Relaxed structures from a DFT study of interstitial H near the interface of amorphous HfO2 on amorphous Al2O3

They can include metastable forms and reference structures, such as a clean host or a free molecule. Learned potentials proposed many of the starting structures, and made any amorphous part.

A periodic cell (Al104HHf80O316, net moment 1 μB), relaxed in HSE06:
501
Lattice="11 11 0 -11 11 0 0 0 23.3476" pbc="T T T"
Al 3.346 7.242 0.016
Al -3.257 16.676 0.031
Al 3.315 18.214 0.008
O 0.802 4.536 0.115
O 0.743 15.581 0.13
Hf 0.071 6.583 0.232
Hf -0.009 17.654 0.156
Hf 1.221 9.57 0.359
Hf -6.235 13.277 0.444
Hf 4.719 13.308 0.423
O -1.283 3.059 0.508
O 3.799 5.552 0.541
O 2.418 11.233 0.517
O -1.293 14.021 0.539
O 3.725 16.502 0.539
O -3.844 7.301 0.567
Hf -9.603 9.795 0.555
O 7.069 7.209 0.668
Hf -2.825 12.822 0.78
Hf 8.197 12.819 0.789
Hf -6.319 9.98 0.9
Hf 4.532 10.042 0.996
Hf -2.886 8.949 1.114
Hf 8.038 8.908 1.112
O 1.747 7.661 1.151
O -0.946 8.203 1.174
O 1.686 18.722 1.171
O -1.04 19.152 1.208
O -6.529 7.787 1.336
O 4.425 7.89 1.355
O -2.414 10.981 1.48
O 8.547 10.966 1.486
O 1.166 1.982 1.587
O -3.523 5.013 1.558
O -3.588 15.942 1.635
O 1.031 12.993 1.691
O -6.798 11.955 1.78
Hf -5.648 5.829 1.858
Hf 5.371 5.84 1.873
O -4.657 9.765 1.915
O 6.299 9.822 1.853
O 5.064 14.765 1.944
O -0.785 5.618 1.993
O 4.419 12.156 1.989
O -5.969 14.707 1.965
O -0.885 16.614 2.041
Hf 0.095 3.791 2.144
O -7.898 9.862 2.112
Hf 0.061 14.82 2.15
O 0.841 9.913 2.34
O -4.077 12.701 2.527
O 3.383 9.974 2.624
O 7.075 12.777 2.609
O 0.703 21.027 2.561
Hf -8.728 11.695 2.792
Hf 2.362 11.781 2.765
Hf 2.91 18.971 2.978
O 1.634 4.42 3.086
Hf 2.916 8.023 3.058
O 1.625 15.451 3.072
Hf -0.318 8.374 3.164
O 8.444 9.048 3.196
O -2.508 9.059 3.196
Hf -0.326 19.361 3.151
Hf -2.553 5.268 3.289
O 3.905 6.297 3.317
Hf -2.55 16.277 3.338
O 3.924 17.278 3.345
Hf -3.576 10.927 3.416
Hf 7.405 10.906 3.376
O -1.431 3.484 3.51
O -4.364 6.478 3.474
O -4.391 17.478 3.526
O -1.451 14.488 3.551
O 1.202 7.215 3.693
Hf -5.646 13.701 3.735
Hf 5.321 13.655 3.664
O 1.234 18.23 3.746
O -7.405 12.771 4.099
O 3.514 12.848 4.139
O -1.564 6.954 4.172
O -1.569 17.976 4.213
O -3.875 3.988 4.322
O -3.89 14.958 4.364
O -1.977 11.621 4.467
O 8.987 11.583 4.488
O 1.292 11.881 4.466
O -9.729 11.995 4.509
Hf 2.612 5.201 4.62
O -7.633 8.921 4.64
O 4.532 15.24 4.627
O -6.469 15.282 4.627
Hf 2.605 16.168 4.623
Hf -3.512 7.936 4.734
Hf 7.483 7.947 4.758
O -4.544 9.794 4.81
O 6.388 9.771 4.762
O 3.26 8.572 4.925
O -0.213 9.174 4.991
O -0.241 20.134 5.034
O -4.465 12.555 5.143
Hf -2.552 13.545 5.106
Hf 8.415 13.527 5.053
O 6.474 12.589 5.153
Hf -0.2 11.12 5.499
Hf 10.786 11.1 5.474
O 1.965 3.545 5.596
Hf -5.286 5.58 5.646
O 1.925 14.524 5.595
Hf -5.277 16.593 5.681
O -3.262 6.079 5.786
O -5.256 7.611 5.803
O -3.247 17.054 5.781
O 5.781 7.611 5.897
Hf -6.329 9.327 6.003
Hf 4.658 9.299 6.034
O -0.947 5.087 6.14
O 1.316 6.064 6.051
Hf -0.491 7.184 6.099
O -6.781 11.307 6.129
O 4.198 11.284 6.096
Hf -8.345 12.645 6.092
Hf 2.65 12.644 6.116
O -0.955 16.063 6.14
O 1.312 17.042 6.073
Hf -0.471 18.186 6.097
O -0.707 2.091 6.189
O -2.386 8.585 6.232
O -0.691 13.095 6.22
O 8.578 8.593 6.27
O 3.797 16.966 6.411
O 3.807 5.924 6.456
O -9.564 11.013 6.817
O 1.428 11.029 6.843
O -2.89 3.182 6.914
Hf 0.646 4.128 7.014
O -6.599 13.838 7.008
O 4.358 13.823 7.028
O -2.894 14.174 6.962
Hf 0.636 15.125 7.03
Hf -5.31 12.259 7.216
Hf 5.671 12.252 7.196
O 0.906 8.213 7.322
O 0.935 19.206 7.329
O -1.084 10.624 7.409
O 9.914 10.638 7.399
O -4.744 5.013 7.519
Hf -2.578 5.112 7.491
O -3.243 11.816 7.53
O 7.743 11.83 7.51
Hf -2.568 16.118 7.508
Hf -3.062 9.829 7.573
Hf 7.93 9.845 7.598
O -4.72 16.032 7.552
Hf 2.538 6.97 7.666
O -5.101 10.124 7.695
O 5.889 10.132 7.703
Hf 2.544 17.95 7.694
O 1.623 2.419 7.828
O -7.308 8.71 7.783
O 3.698 8.707 7.839
O 1.614 13.426 7.849
O -1.403 6.912 7.875
O -1.384 17.912 7.878
Hf -1.558 1.804 8.082
Hf -1.554 12.796 8.118
O -0.918 3.808 8.426
O 1.521 5.323 8.397
Hf 0.651 9.942 8.376
O -0.921 14.806 8.445
O 1.513 16.318 8.422
Hf 0.656 20.949 8.357
O -7.098 11.807 8.704
O 3.877 11.792 8.688
Hf -6.095 15.032 8.654
Hf 4.904 15.02 8.66
O 6.019 13.344 8.949
O -4.971 13.359 8.956
O 4.133 5.894 9.32
O 4.126 16.891 9.302
O 0.005 0.814 9.371
O -2.619 9.228 9.365
O 8.404 9.245 9.384
Hf -6.711 9.922 9.401
Hf 4.287 9.927 9.425
O -0.002 11.805 9.385
O -2.626 5.474 9.541
Hf -8.778 12.657 9.622
Hf 2.223 12.655 9.628
O -2.61 16.486 9.557
O 3.196 3.508 9.685
O -8.864 10.344 9.732
O 3.197 14.509 9.703
O 2.128 10.338 9.754
Hf -1.573 7.329 9.873
O 2.224 7.304 9.915
O -0.009 8.682 9.923
Hf -1.557 18.335 9.876
O 2.255 18.305 9.928
O 0.011 19.683 9.917
O -2.113 2.178 9.997
O -5.216 8.451 10.001
O 5.796 8.456 10.02
O -2.105 13.177 10.023
Hf 2.205 5.231 10.287
Hf 2.199 16.22 10.306
O -5.163 10.932 10.444
O 5.849 10.935 10.446
Hf -1.413 4.057 10.524
Hf -1.403 15.059 10.536
O 0.794 3.805 10.571
O 0.797 14.785 10.569
O -5.392 14.977 10.803
O 5.621 14.976 10.797
Hf -6.469 7.142 10.866
Hf 4.547 7.137 10.876
Hf -5.426 12.88 10.888
Hf 5.596 12.88 10.894
O -0.491 6.047 11.021
O -0.466 17.046 11.016
Hf -3.759 9.597 11.066
Hf 7.252 9.6 11.077
O 3.634 8.944 11.229
O -7.363 8.96 11.223
Hf -0.811 0.856 11.297
Hf -0.807 11.853 11.318
O -7.306 12.501 11.274
O 3.713 12.492 11.264
Hf 1.522 8.883 11.352
Hf 1.524 19.898 11.355
O -2.633 7.866 11.496
O -2.617 18.868 11.503
O 1.273 1.453 11.592
O 1.285 12.447 11.597
O -2.757 11.262 11.763
O 8.242 11.278 11.768
O -2.759 4.428 12.047
O 3.208 5.957 12.007
O -4.863 6.49 12.017
O 6.15 6.489 12.018
O -2.76 15.415 12.044
O 3.219 16.952 12.013
O -0.837 2.71 12.116
Al -4.485 4.751 12.055
O -0.011 10.111 12.106
O -0.822 13.712 12.138
Al -4.485 15.746 12.052
O -0.022 21.117 12.102
Al 0.865 3.184 12.234
Al 0.882 14.174 12.236
Al -8.282 12.21 12.748
Al 2.737 12.205 12.743
O -4.552 13.047 12.702
O 6.46 13.07 12.712
Al -0.262 6.268 12.776
O 1.109 7.441 12.829
Al -0.248 17.267 12.773
O 1.116 18.45 12.822
Al -3.525 7.318 12.973
O -4.177 9.08 12.994
O 6.838 9.081 13.002
Al -3.51 18.315 12.975
O 0.63 4.774 13.117
O 0.668 15.781 13.094
O -8.886 10.449 13.217
O 2.129 10.453 13.219
Al -2.902 12.304 13.327
Al 8.111 12.321 13.331
O 2.224 2.909 13.37
O 2.242 13.903 13.37
O -1.942 6.329 13.564
Al 2.732 6.604 13.628
O -1.93 17.311 13.552
Al 2.738 17.604 13.628
O -6.785 11.643 13.681
O 4.241 11.642 13.667
O -1.184 11.72 13.664
O 9.818 11.731 13.675
O -4.427 4.595 13.846
O -4.431 15.582 13.838
Al 0.338 10.659 13.868
Al 0.323 21.66 13.871
Al -2.639 4.533 13.963
O -7.471 8.193 14.001
O 3.528 8.192 13.998
Al -2.642 15.519 13.955
Al -5.389 12.525 14.204
Al 5.622 12.538 14.211
O -2.377 2.8 14.293
Al -7.446 10.011 14.275
Al 3.569 10.014 14.271
O -2.395 13.783 14.286
O 4.363 5.867 14.476
O -3.994 11.447 14.524
O 7.015 11.46 14.527
O 4.364 16.869 14.491
Al 1.509 4.078 14.683
O -4.258 7.303 14.737
O 6.743 7.293 14.729
Al -4.18 9.682 14.665
Al 6.822 9.696 14.667
Al 1.512 15.082 14.675
O 0.857 1.186 14.885
Al -0.789 2.104 14.91
O 0.855 12.188 14.879
Al -0.794 13.101 14.887
Al -6.117 7.533 15.024
Al 4.882 7.528 15.016
O 1.943 5.827 15.074
Al -5.628 15.604 15.109
Al 5.383 15.615 15.124
O 1.939 16.833 15.066
O -0.188 9.622 15.201
O -0.198 20.624 15.21
O -0.177 3.793 15.349
O -5.837 9.496 15.295
O 5.166 9.49 15.294
O -0.191 14.797 15.301
O -5.794 13.803 15.367
O 5.224 13.812 15.386
O -2.777 9.156 15.607
O 8.212 9.163 15.621
O -2.589 5.193 15.788
O -7.971 10.768 15.801
O 3.051 10.799 15.783
O -2.603 16.181 15.774
Al -2.796 7.278 15.872
Al -2.815 18.286 15.88
O 2.391 3.178 15.988
Al -8.821 12.325 16.041
Al 2.178 12.338 16.036
O 2.381 14.189 15.987
O -1.025 7.064 16.194
O -1.043 18.059 16.18
Al -1.676 10.397 16.327
Al 9.314 10.401 16.347
O -1.366 12.192 16.297
O 9.634 12.198 16.317
Al -0.767 5.168 16.428
Al -0.793 16.154 16.402
Al 0.045 8.441 16.493
Al 0.03 19.434 16.496
O 4.294 7.343 16.678
O -6.673 7.366 16.69
Al 2.258 6.252 16.807
Al 2.223 17.234 16.805
O -5.167 15.851 16.861
O 5.848 15.881 16.875
Al -6.658 10.287 16.999
Al 4.336 10.317 17.004
O 1.615 7.921 17.144
Al -5.52 13.404 17.137
Al 5.5 13.413 17.157
O 1.603 18.907 17.152
Al -3.368 4.649 17.327
O -5.752 11.739 17.276
O 5.287 11.742 17.292
O -3.773 13.808 17.338
Al -3.378 15.601 17.296
O 0.687 16.467 17.31
O 0.705 5.506 17.351
O 7.247 13.841 17.375
O -3.63 7.156 17.48
Al -2.493 12.634 17.542
O -3.681 18.16 17.461
O -0.646 9.696 17.618
O -2.984 10.953 17.587
O 8.011 10.966 17.604
Al 8.51 12.641 17.567
O -0.657 20.685 17.63
O 2.471 12.55 17.744
Al 2.516 3.389 17.775
Al -5.366 7.628 17.809
Al 5.591 7.628 17.809
O -8.556 12.546 17.752
Al 2.525 14.385 17.777
O -1.434 4.362 17.92
O 3.18 5.167 17.879
O -1.447 15.299 17.88
O 3.175 16.179 17.876
O -5.45 9.348 18.037
O 5.522 9.348 18.034
O -8.024 10.063 18.243
O 2.952 10.087 18.206
Al 4.893 4.971 18.432
O -6.614 14.16 18.409
O 4.394 14.178 18.402
Al 4.884 15.99 18.435
Al 2.103 8.675 18.67
Al -4.075 10.213 18.702
Al 6.892 10.231 18.702
Al 2.1 19.649 18.687
O 1.14 3.555 18.935
O 1.146 14.541 18.93
Al 0.131 5.076 19.032
Al 0.113 16.033 18.985
O -3.408 16.085 19.021
O -1.845 2.032 19.135
O -3.387 5.112 19.068
O -1.866 13.026 19.111
O -5.675 6.586 19.165
O 5.292 6.571 19.158
Al -0.305 10.388 19.22
Al -8.326 11.521 19.241
Al -3.004 17.919 19.205
Al -0.318 21.347 19.248
Al -2.973 6.941 19.256
Al 2.678 11.532 19.252
O -1.264 17.725 19.269
O -1.244 6.825 19.472
O -3.296 8.831 19.506
O 7.693 8.834 19.477
Al -2.185 3.821 19.571
O -10.148 11.607 19.573
O 0.851 11.646 19.566
Al -2.192 14.815 19.555
O 0.664 8.989 19.662
O 0.641 19.933 19.664
O 3.057 7.959 19.932
O 1.132 17.229 19.887
O 1.132 6.266 19.958
O 3.055 18.94 19.951
O -4.273 11.425 20.053
O 6.716 11.435 20.073
Al 0.968 2.306 20.159
Al 0.984 13.33 20.202
O -8.27 13.016 20.282
O 2.739 13.029 20.28
O -5.639 15.429 20.255
O 5.343 15.446 20.259
Al -0.083 18.448 20.302
Al 0.002 7.552 20.438
O 9.432 10.744 20.395
O -1.555 10.77 20.374
Al -7.031 14.231 20.392
Al 3.961 14.245 20.407
O -0.752 4.241 20.535
O 3.776 10.688 20.534
Al -2.723 12.277 20.51
Al 8.284 12.26 20.534
O -0.751 15.208 20.529
O -7.236 10.688 20.615
Al 2.709 6.361 20.757
O -3.183 14.023 20.819
O 7.839 14.024 20.847
Al 2.663 17.34 20.771
O -3.729 17.953 20.934
Al -5.274 6.094 20.965
Al 5.717 6.092 20.966
O -3.712 6.962 20.992
O 3.008 4.596 21.097
Al -6.984 8.869 21.14
Al 3.98 8.932 21.12
O 2.973 15.579 21.139
Al -3.711 8.696 21.214
Al 7.239 8.685 21.173
Al -5.647 11.31 21.234
Al 5.299 11.317 21.236
O -5.939 13.243 21.424
O 5.063 13.268 21.426
O -5.3 9.375 21.463
O 5.668 9.39 21.451
Al -4.614 14.505 21.617
Al 6.397 14.494 21.632
O -6.657 6.987 21.703
O 4.341 7.013 21.698
O 0.482 2.462 21.877
O 0.494 13.441 21.924
H -8.187 11.215 21.993
O -0.381 18.762 21.957
O 0.022 8.063 22.144
Al 9.484 10.529 22.143
Al -1.455 10.625 22.116
Al -0.629 3.909 22.345
O -2.503 12.022 22.287
O 8.497 11.989 22.304
O -4.606 5.103 22.394
O 1.978 6.422 22.419
O -2.612 9.326 22.449
Al -0.641 14.887 22.371
O -4.626 16.109 22.395
O 1.933 17.467 22.411
O 8.263 9.294 22.465
O -1.545 5.541 22.727
O -7.745 9.016 22.802
O 3.151 9.026 22.776
O -1.626 16.429 22.78
Al 2.576 4.705 22.881
O 0.063 10.935 22.877
O -8.539 11.417 22.893
Al 2.491 15.628 22.909
O -5.585 11.386 23.011
O 5.199 11.403 23.017
O -0.06 21.649 22.984
Al 1.542 1.906 23.186
O 2.974 2.998 23.208
O 2.852 13.866 23.235
Al -3.223 5.76 23.299
Al 1.393 12.65 23.3
O 6.65 13.73 23.291
O -4.336 13.77 23.274

A periodic cell (Al104HHf80O316, charge -1), relaxed in HSE06:
501
Lattice="11 11 0 -11 11 0 0 0 23.3476" pbc="T T T"
Al 3.296 7.296 0.018
Al -3.296 16.708 0.006
O 0.758 4.606 0.14
Al -3.268 5.608 0.084
H -4.859 9.185 0.148
O 0.768 15.603 0.117
Hf -0.087 6.666 0.203
Hf -0.044 17.64 0.196
O 2.426 11.434 0.425
O -8.566 11.487 0.42
Hf -6.246 13.29 0.429
Hf -9.618 9.763 0.544
Hf 1.299 9.76 0.505
Hf 4.777 13.296 0.456
O 3.847 16.556 0.548
O -1.252 3.017 0.567
O 3.729 5.614 0.574
O 6.937 7.222 0.626
O -1.269 14.008 0.572
O -4.012 7.072 0.794
Hf -2.811 12.79 0.797
Hf 8.215 12.807 0.797
Hf -6.305 10.048 1.041
Hf 4.536 10.059 1.003
Hf 7.952 8.908 1.123
O 1.604 7.78 1.153
O -1.203 8.14 1.191
Hf -3.228 8.93 1.154
O -1.233 19.052 1.197
O -6.616 7.843 1.431
O 4.367 7.909 1.386
O 1.355 18.82 1.363
O -2.614 10.914 1.488
O 8.502 10.937 1.451
O -3.569 16.004 1.626
O 1.133 2.136 1.734
O -3.558 4.848 1.678
O 1.114 13.113 1.712
Hf -5.59 5.842 1.925
Hf 5.353 5.899 1.859
O -5.947 14.775 1.929
O -0.909 5.625 2.027
O 6.236 9.807 1.959
O -6.535 12.111 2.005
O 4.431 12.083 1.994
O 5.059 14.731 1.968
O -0.852 16.638 2.034
Hf 0.069 3.88 2.197
Hf 0.066 14.865 2.192
O -7.956 9.924 2.274
O 0.572 10.138 2.336
O -4.858 9.808 2.39
O 3.078 9.955 2.387
O 0.547 21.145 2.356
O -3.895 12.807 2.618
O 7.082 12.773 2.599
Hf -8.607 11.859 2.764
Hf 2.385 11.88 2.782
Hf -0.269 19.364 3.026
O 1.607 4.564 3.121
Hf 2.847 8 3.062
Hf -0.449 8.512 3.093
O 1.631 15.518 3.096
Hf 2.939 19.003 3.077
O 8.432 9.077 3.19
O 3.888 6.307 3.347
O -2.595 9.089 3.255
Hf -2.558 16.314 3.336
Hf -2.547 5.276 3.37
Hf 7.418 10.918 3.412
O 3.939 17.291 3.392
Hf -3.602 10.974 3.545
O -4.394 17.516 3.517
O -1.424 3.499 3.573
O -4.362 6.481 3.562
Hf -5.618 13.694 3.648
O -1.422 14.546 3.576
O 1.095 7.395 3.728
Hf 5.389 13.683 3.703
O 1.26 18.291 3.871
O -7.43 12.866 4.136
O -1.561 7.001 4.178
O 3.578 12.862 4.15
O -1.542 18.007 4.155
O -3.89 3.955 4.381
O -3.887 14.993 4.352
O 9.03 11.592 4.472
O -1.917 11.674 4.465
O -9.647 11.9 4.476
O 1.35 11.941 4.483
O -6.417 15.26 4.629
O 4.557 15.253 4.647
Hf 2.692 5.129 4.662
O -7.502 8.852 4.735
Hf 2.643 16.18 4.653
Hf -3.43 7.939 4.823
Hf 7.525 7.965 4.751
O 3.35 8.725 4.811
O 6.466 9.798 4.853
O -0.212 20.156 4.936
O -0.276 9.245 4.984
O -4.464 12.548 5.091
Hf 8.464 13.518 5.076
Hf -2.539 13.579 5.072
O 6.528 12.547 5.15
O -4.23 9.868 5.289
Hf 10.828 11.081 5.443
Hf -0.165 11.161 5.48
O 1.962 3.494 5.592
Hf -5.251 5.585 5.65
O 1.964 14.523 5.601
Hf -5.231 16.595 5.659
O -3.203 17.057 5.736
O -3.209 6.023 5.758
O -5.18 7.619 5.877
O 5.822 7.616 5.9
O 1.383 6.045 6.039
Hf -0.408 7.188 6.024
Hf 4.705 9.305 6.05
Hf -0.411 18.204 6.026
O -0.904 5.044 6.061
Hf -6.265 9.312 6.144
O -6.74 11.299 6.112
O 4.24 11.291 6.116
Hf -8.324 12.621 6.117
Hf 2.695 12.655 6.139
O -0.918 16.078 6.104
O 1.35 17.023 6.102
O -0.666 2.077 6.185
O -0.655 13.147 6.221
O -2.348 19.575 6.254
O -2.256 8.429 6.351
O 3.835 16.978 6.438
O 3.855 5.932 6.455
O -9.537 11.006 6.816
O 1.455 11.045 6.842
O -2.856 3.158 6.936
O -2.879 14.198 6.931
Hf 0.66 4.123 7.001
O -6.591 13.848 7.019
O 4.405 13.823 7.028
Hf 0.649 15.121 7.017
Hf 5.718 12.25 7.204
Hf -5.306 12.272 7.229
O 0.968 8.234 7.276
O 0.976 19.22 7.293
Hf -3.088 9.853 7.425
O 9.95 10.618 7.379
O -1.093 10.656 7.367
O -4.699 5.01 7.518
Hf -2.513 5.095 7.468
O 7.786 11.814 7.51
O -3.247 11.85 7.489
O -4.683 16.045 7.536
Hf -2.522 16.139 7.482
Hf 7.962 9.831 7.566
Hf 2.563 6.959 7.676
O 5.92 10.137 7.727
Hf 2.558 17.939 7.71
O 1.629 2.412 7.836
O -7.291 8.709 7.843
O 3.729 8.698 7.828
O -5.125 10.176 7.829
O -1.321 17.908 7.849
O -1.217 6.776 7.867
O 1.647 13.433 7.853
Hf -1.513 1.784 8.079
Hf -1.555 12.807 8.09
Hf 0.643 9.949 8.341
O -0.888 3.803 8.414
O 1.566 5.299 8.384
O -0.91 14.823 8.431
O 1.528 16.31 8.432
Hf 0.681 20.942 8.354
Hf -6.07 15.054 8.646
O -7.109 11.831 8.709
O 3.898 11.798 8.706
Hf 4.946 15.028 8.66
O 6.05 13.337 8.955
O -4.963 13.368 8.965
O -2.667 9.183 9.244
O 4.143 5.911 9.313
O 4.148 16.885 9.308
O 0.015 0.801 9.372
O 8.412 9.23 9.358
Hf 4.295 9.924 9.422
O 0.001 11.809 9.365
O -2.623 5.472 9.513
Hf -6.705 9.958 9.455
O -2.596 16.499 9.533
Hf 2.229 12.65 9.63
Hf -8.782 12.678 9.636
O 3.226 3.516 9.689
O 2.126 10.331 9.727
O -8.86 10.352 9.749
O 3.23 14.495 9.698
Hf -1.562 7.326 9.802
Hf -1.539 18.329 9.849
O 2.207 7.297 9.9
O -0.018 8.697 9.889
O 2.278 18.293 9.942
O 0.032 19.672 9.903
O -2.084 2.176 9.987
O -5.231 8.463 10.027
O 5.803 8.454 10.021
O -2.097 13.189 9.996
Hf 2.208 5.226 10.284
Hf 2.227 16.196 10.304
Hf -1.409 4.063 10.509
O -5.177 10.946 10.512
O 5.843 10.925 10.467
Hf -1.397 15.063 10.523
O 0.816 3.778 10.556
O 0.814 14.777 10.571
O -5.381 15 10.801
O 5.627 14.97 10.79
Hf 4.558 7.136 10.881
Hf -6.483 7.151 10.874
Hf -5.443 12.901 10.895
Hf 5.577 12.872 10.889
O -0.482 6.043 10.986
Hf -3.73 9.589 11.003
O -0.465 17.04 11.011
Hf 7.267 9.592 11.061
O 3.627 8.938 11.215
Hf -0.81 0.863 11.299
Hf 1.51 8.88 11.325
O -7.373 8.964 11.256
Hf -0.805 11.854 11.296
O -7.32 12.51 11.286
O 3.698 12.485 11.278
O -2.617 7.862 11.447
Hf 1.523 19.896 11.364
O -2.601 18.863 11.488
O 1.263 1.447 11.607
O 1.277 12.44 11.597
O -2.745 11.266 11.732
O 8.243 11.276 11.753
O -2.762 4.424 12.027
Al -4.486 4.757 12.041
O 3.214 5.958 12
O -4.86 6.493 12.002
O 6.16 6.497 12.019
O -2.75 15.425 12.037
O 3.219 16.934 12.02
O -0.837 2.724 12.112
O -0.017 10.107 12.09
O -0.83 13.711 12.118
Al -4.473 15.756 12.053
O -0.028 21.109 12.096
Al 0.865 3.185 12.232
Al 0.872 14.168 12.239
Al -0.265 6.268 12.744
O 6.445 13.047 12.703
O -4.557 13.057 12.701
O 1.105 7.442 12.806
Al -8.291 12.207 12.762
Al 2.722 12.195 12.754
Al -0.251 17.26 12.767
O 1.111 18.439 12.824
Al -3.509 7.328 12.935
O -4.137 9.084 12.955
O 6.857 9.079 12.992
Al -3.494 18.319 12.969
O 0.641 4.784 13.094
O 0.648 15.768 13.107
O -8.892 10.443 13.218
O 2.112 10.45 13.226
Al -2.903 12.301 13.306
Al 8.097 12.308 13.32
O 2.217 2.909 13.375
O 2.225 13.892 13.38
O -1.943 6.323 13.534
Al 2.725 6.601 13.62
O -1.928 17.313 13.556
Al 2.73 17.59 13.633
O -6.797 11.648 13.694
O 4.223 11.631 13.679
O -1.187 11.72 13.656
O 9.814 11.729 13.656
O -4.435 4.586 13.827
O -4.419 15.596 13.838
Al -2.646 4.524 13.943
Al 0.321 10.65 13.864
Al 0.318 21.653 13.866
O -7.491 8.181 13.999
O 3.516 8.188 13.995
Al -2.633 15.52 13.957
Al -5.39 12.522 14.21
Al 5.612 12.52 14.208
O -2.394 2.789 14.276
Al -7.449 10.002 14.275
Al 3.552 10.006 14.279
O -2.393 13.782 14.274
O 4.364 5.869 14.47
O -3.993 11.441 14.501
O 7.01 11.445 14.52
O 4.358 16.864 14.487
Al -4.183 9.673 14.632
Al 1.504 4.073 14.682
O -4.263 7.307 14.707
O 6.743 7.297 14.728
Al 6.816 9.679 14.663
Al 1.499 15.067 14.688
O 0.844 1.176 14.886
Al -0.803 2.097 14.895
O 0.836 12.177 14.896
Al -0.809 13.091 14.9
Al -6.123 7.532 15.013
Al 4.876 7.53 15.015
O 1.94 5.822 15.063
Al -5.62 15.614 15.106
Al 5.376 15.604 15.106
O 1.931 16.818 15.075
O -0.207 9.613 15.196
O -0.21 20.614 15.2
O -0.195 3.789 15.313
O -5.841 9.484 15.26
O 5.158 9.483 15.283
O -0.199 14.788 15.327
O -5.787 13.82 15.355
O 5.209 13.804 15.365
O -2.796 9.154 15.606
O 8.205 9.152 15.624
O -2.608 5.177 15.768
O -7.994 10.748 15.799
O 3.024 10.775 15.797
O -2.602 16.176 15.786
Al -2.821 7.28 15.862
Al -2.819 18.276 15.886
O 2.372 3.167 15.992
Al -8.836 12.313 16.049
O 2.369 14.169 15.998
Al 2.156 12.319 16.056
O -1.051 7.057 16.179
O -1.047 18.058 16.195
Al -1.707 10.392 16.341
Al 9.303 10.392 16.343
O -1.397 12.187 16.305
O 9.608 12.186 16.297
Al -0.799 5.151 16.404
Al -0.794 16.151 16.426
Al 0.02 8.435 16.489
Al 0.027 19.436 16.496
O -6.694 7.362 16.678
O 4.301 7.35 16.678
Al 2.224 6.236 16.803
Al 2.223 17.236 16.81
O -5.17 15.858 16.864
O 5.831 15.851 16.86
Al -6.687 10.3 17.011
Al 4.309 10.307 17.019
O 1.591 7.906 17.146
Al -5.532 13.417 17.129
Al 5.473 13.409 17.14
O -5.773 11.752 17.21
O 1.596 18.907 17.16
Al -3.382 4.607 17.306
O 0.677 5.478 17.313
O 5.25 11.74 17.264
O -3.781 13.81 17.349
Al -3.385 15.602 17.311
O 0.681 16.483 17.342
O 7.223 13.809 17.353
O -3.67 7.139 17.456
O -3.68 18.142 17.471
O -0.659 9.696 17.619
O -3.011 10.943 17.597
O 7.997 10.944 17.604
Al -2.518 12.619 17.563
Al 8.492 12.622 17.557
O -0.653 20.698 17.623
Al 2.505 3.374 17.785
Al -5.396 7.631 17.807
Al 5.591 7.628 17.814
O -8.571 12.535 17.76
O 2.436 12.538 17.766
Al 2.514 14.374 17.788
O -1.46 4.301 17.886
O 3.16 5.168 17.871
O -1.449 15.303 17.906
O 3.162 16.169 17.874
O 5.513 9.35 18.039
O -5.466 9.356 18.023
O -8.058 10.079 18.247
O 2.923 10.081 18.228
Al 4.87 4.973 18.428
O -6.625 14.165 18.396
O 4.372 14.164 18.395
Al 4.87 15.97 18.423
Al 2.068 8.664 18.678
Al -4.09 10.201 18.733
Al 6.893 10.209 18.717
Al 2.078 19.666 18.691
O 1.117 3.548 18.926
O 1.14 14.544 18.948
O -3.411 5.07 19.043
Al 0.101 5.054 18.992
Al 0.111 16.039 19.017
O -3.414 16.066 19.045
O -1.858 2 19.124
O -5.705 6.566 19.146
O -1.875 13.011 19.131
O 5.285 6.574 19.163
Al -2.996 6.905 19.212
Al -0.336 10.366 19.246
Al -3.022 17.895 19.229
Al -0.328 21.369 19.245
O -1.256 6.691 19.31
Al -8.362 11.544 19.28
Al 2.649 11.531 19.279
O -1.279 17.712 19.326
O -3.269 8.802 19.469
O 7.666 8.796 19.488
Al -2.194 3.789 19.563
O -10.187 11.643 19.6
O 0.819 11.633 19.598
Al -2.193 14.795 19.573
O 0.611 8.941 19.657
O 0.613 19.941 19.659
O 1.123 6.24 19.905
O 3.028 7.974 19.948
O -4.294 11.478 20.036
O 1.111 17.228 19.965
O 3.016 18.971 19.982
O 6.706 11.423 20.076
Al 0.937 2.348 20.212
Al 0.946 13.329 20.22
Al -0.085 7.463 20.33
O 2.708 13.043 20.309
O -8.3 13.069 20.285
O -5.665 15.436 20.254
O 5.324 15.426 20.254
Al -0.097 18.469 20.334
O -1.618 10.718 20.372
O 9.388 10.702 20.371
Al -7.066 14.266 20.431
Al 3.925 14.263 20.45
O -0.745 4.162 20.547
O 3.766 10.704 20.543
Al 8.281 12.238 20.53
Al -2.725 12.251 20.54
O -7.287 10.743 20.579
O -0.742 15.165 20.551
Al 2.658 6.388 20.776
O 7.81 13.989 20.817
Al 2.653 17.391 20.816
Al -5.262 6.07 20.943
O -3.727 6.942 20.934
O -3.166 14.014 20.863
Al 5.675 6.091 20.982
O -3.749 17.928 20.971
O 2.981 4.636 21.14
Al 3.961 8.944 21.131
Al -7.041 8.988 21.114
Al -3.772 8.671 21.167
Al 7.215 8.665 21.187
O -5.337 9.427 21.197
Al -5.703 11.321 21.209
Al 5.296 11.312 21.24
O 2.973 15.638 21.173
O 5.655 9.389 21.434
O -5.961 13.272 21.444
O 5.036 13.264 21.453
Al -4.617 14.492 21.624
Al 6.387 14.477 21.614
O -6.6 7.022 21.682
O 4.318 7.037 21.712
O 0.518 2.449 21.966
O -0.339 7.814 21.993
O 0.514 13.44 21.968
O -0.329 18.789 22.001
Al -1.557 10.459 22.118
Al 9.485 10.494 22.12
O -2.498 11.953 22.31
O 8.557 11.992 22.298
Al -0.633 3.89 22.397
O -4.6 5.072 22.379
O 1.929 6.512 22.423
Al -0.65 14.883 22.398
O -4.672 16.084 22.411
O -2.745 9.223 22.477
O 8.24 9.288 22.469
O 2.023 17.557 22.528
O -1.642 5.422 22.78
O -7.752 9.036 22.833
O 3.179 9.085 22.804
O -0.011 10.63 22.79
O -1.653 16.423 22.78
O 0.031 21.56 22.806
Al 2.516 4.762 22.916
O -5.732 11.389 23.006
O 5.265 11.384 23.027
Al 2.549 15.747 22.954
O 2.958 3.046 23.244
Al 1.545 1.944 23.335
Al 1.545 12.91 23.325
O -4.335 13.729 23.293
O 6.678 13.718 23.277
O 2.962 14.015 23.265
Al 3.557 18.244 23.288
